Relaxed surfaces of AsSn2 (P-3m1)

Miller indices refer to the conventional cell with roughly a = 4.1 Å, c = 5.2 Å. A slab's termination, or an adsorbate's site, needn't be the most stable one. Unless it was free, the lattice is the bulk crystal's, which may come from another functional.

A (01-11) slab (5 As and 10 Sn atoms), relaxed in r2SCAN+rVV10:
15
Lattice="4.0411 0 0 -2.0206 6.4291 0 0 0 26.1848" pbc="T T F"
As 0 0.045 7.211
Sn 0 4.403 7.163
Sn 2.021 2.004 7.432
Sn 2.021 6.282 9.934
Sn 0 3.872 10.163
As 2.021 1.857 10.258
Sn 2.021 1.784 13.043
As 0 3.81 13.092
Sn 2.021 5.836 13.142
As 2.021 5.764 15.927
Sn 0 3.749 16.022
Sn 2.021 1.338 16.251
Sn 2.021 5.617 18.753
As 2.021 1.146 18.973
Sn 0 3.218 19.022

A (01-12) slab (14 As and 28 Sn atoms), relaxed in r2SCAN+rVV10 with the first 20 atoms held:
42
Lattice="4.0411 0 0 0 17.6722 0 0 0 29.2321" pbc="T T F"
Sn 2.021 7.475 11.412
Sn 2.021 16.311 11.412
As 0 5.545 12.006
As 0 14.381 12.006
Sn 2.021 3.614 12.601
Sn 2.021 12.45 12.601
Sn 0 1.411 13.548
Sn 0 10.247 13.548
As 2.021 8.317 14.142
As 2.021 17.153 14.142
Sn 0 6.386 14.737
Sn 0 15.222 14.737
Sn 2.021 4.184 15.684
Sn 2.021 13.02 15.684
As 0 2.253 16.278
As 0 11.089 16.278
Sn 2.021 0.322 16.873
Sn 2.021 9.158 16.873
Sn 0 6.956 17.82
Sn 0 15.792 17.82
Sn 2.021 2.111 7.262
As 0 0.179 7.772
As 0 8.675 7.805
Sn 2.021 15.874 8.378
Sn 2.021 7.056 8.467
Sn 0 4.662 9.185
Sn 0 13.605 9.321
As 2.021 11.712 9.944
As 2.021 2.779 9.952
Sn 0 9.762 10.257
Sn 0 0.835 10.398
As 2.021 13.867 18.317
As 2.021 4.94 18.404
Sn 0 3.038 19.044
Sn 0 11.973 18.953
Sn 2.021 0.623 19.891
Sn 2.021 9.936 20.284
As 0 7.765 20.397
As 0 16.501 20.429
Sn 2.021 5.947 21.021
Sn 2.021 14.167 21.082
Sn 0 11.875 21.931

A (02-21) slab (9 As and 18 Sn atoms), relaxed in r2SCAN+rVV10:
27
Lattice="4.0411 0 0 -2.0206 11.3396 0 0 0 28.7969" pbc="T T F"
Sn -0.013 4.327 7.216
As 2.01 6.074 7.88
Sn -0.022 8.113 8.493
Sn 2.005 10.396 8.743
As 2.006 0.981 9.379
Sn -0.016 2.87 9.831
Sn 2.013 5.264 10.465
As -0.01 7.198 11.157
Sn 2.011 9.161 11.551
Sn 2.012 0.298 12.027
As -0.007 2.201 12.673
Sn 2.012 4.112 13.444
Sn 0 6.446 13.856
As 2.021 8.37 14.398
Sn 0 10.295 14.941
Sn 0.009 1.289 15.353
As 2.027 3.2 16.124
Sn 0.009 5.103 16.77
Sn 2.03 7.579 17.245
As 0.01 9.542 17.64
Sn 0.007 0.136 18.331
Sn 2.036 2.53 18.966
As 0.015 4.42 19.418
Sn 2.036 6.344 20.053
Sn 0.022 8.628 20.303
As 2.031 10.666 20.916
Sn 2.033 1.074 21.581
